Relaxed point defects in InAlO3 (P63/mmc)

Each is one defect in a periodic cell, named by the atoms that it adds and removes. Nearby atoms may have rearranged, and its site needn't be the most stable one. Unless it was free, the lattice is the bulk crystal's, which may come from another functional.

One O vacancy (Al24In24O71), relaxed in r2SCAN:
119
Lattice="-9.7527 -5.6307 0 9.7527 -5.6307 0 0 0 11.8743" pbc="T T T"
In 0 -11.143 0.069
In -1.523 -8.505 0.069
In 1.523 -8.505 0.069
O -8.123 -6.554 1.101
O -4.866 -6.575 1.09
O -1.611 -6.573 1.101
O 1.611 -6.573 1.101
O 4.866 -6.575 1.09
O 8.123 -6.554 1.101
O -6.513 -3.764 1.101
O -3.251 -3.754 1.086
O 3.251 -3.754 1.086
O 6.513 -3.764 1.101
O 0 -3.742 1.09
O 0 -11.17 2.919
O -1.546 -8.492 2.919
O 1.546 -8.492 2.919
Al -8.116 -6.557 2.966
Al -4.864 -6.577 2.961
Al -1.61 -6.565 2.966
Al 1.61 -6.565 2.966
Al 4.864 -6.577 2.961
Al 8.116 -6.557 2.966
O -6.49 -5.637 2.985
O -3.239 -5.638 2.972
O 0 -5.617 2.985
O 3.239 -5.638 2.972
O 6.49 -5.637 2.985
Al -6.506 -3.77 2.966
Al -3.251 -3.754 2.954
Al 3.251 -3.754 2.954
Al 6.506 -3.77 2.966
Al 0 -3.739 2.961
O -4.889 -2.822 2.972
O -1.625 -2.801 2.972
O 1.625 -2.801 2.972
O 4.889 -2.822 2.972
Al 0 -9.385 3.218
O -3.216 -9.367 4.841
O 3.216 -9.367 4.841
O -4.871 -6.572 4.841
O -1.623 -6.609 4.841
O 1.623 -6.609 4.841
O 4.871 -6.572 4.841
O -8.16 -6.548 4.841
O 8.16 -6.548 4.841
O -3.251 -3.754 4.833
O 3.251 -3.754 4.833
O 0 -3.748 4.841
O 0 -9.385 4.988
In -6.496 -5.634 5.917
In -3.248 -5.63 5.924
In 0 -5.623 5.917
In 3.248 -5.63 5.924
In 6.496 -5.634 5.917
In -4.877 -2.819 5.924
In -1.628 -2.813 5.924
In 1.628 -2.813 5.924
In 4.877 -2.819 5.924
In -1.645 -8.435 6.037
In 1.645 -8.435 6.037
In 0 -0.022 6.037
O -3.278 -7.492 7.04
O 0 -7.469 7.037
O 3.278 -7.492 7.04
O -8.094 -4.712 7.037
O -4.871 -4.688 7.013
O -1.632 -4.69 7.013
O 1.632 -4.69 7.013
O 4.871 -4.688 7.013
O 8.094 -4.712 7.037
O -3.25 -1.884 7.013
O 0 -1.908 7.04
O 3.25 -1.884 7.013
O 0 -11.253 8.867
O -1.618 -8.45 8.867
O 1.618 -8.45 8.867
Al -6.491 -7.511 8.904
Al -3.241 -7.513 8.934
Al 0 -7.486 8.905
Al 3.241 -7.513 8.934
Al 6.491 -7.511 8.904
O -6.473 -5.647 8.889
O -3.241 -5.634 8.915
O 0 -5.597 8.889
O 3.241 -5.634 8.915
O 6.473 -5.647 8.889
Al -8.109 -4.703 8.905
Al -4.868 -4.7 8.904
Al -1.623 -4.681 8.904
Al 1.623 -4.681 8.904
Al 4.868 -4.7 8.904
Al 8.109 -4.703 8.905
O -4.884 -2.822 8.915
O -1.627 -2.806 8.915
O 1.627 -2.806 8.915
O 4.884 -2.822 8.915
Al 0 -1.866 8.934
O 0 -7.447 10.746
O -8.075 -4.723 10.746
O 8.075 -4.723 10.746
O -6.485 -7.514 10.786
O -3.193 -7.541 10.809
O 3.193 -7.541 10.809
O 6.485 -7.514 10.786
O -4.862 -4.703 10.786
O -1.623 -4.675 10.786
O 1.623 -4.675 10.786
O 4.862 -4.703 10.786
O 0 -1.81 10.809
In -4.854 -8.456 11.867
In 4.854 -8.456 11.867
In -6.489 -5.638 11.866
In -3.231 -5.645 11.867
In 0 -5.616 11.866
In 3.231 -5.645 11.867
In 6.489 -5.638 11.866
In -1.622 -2.791 11.867
In 1.622 -2.791 11.867
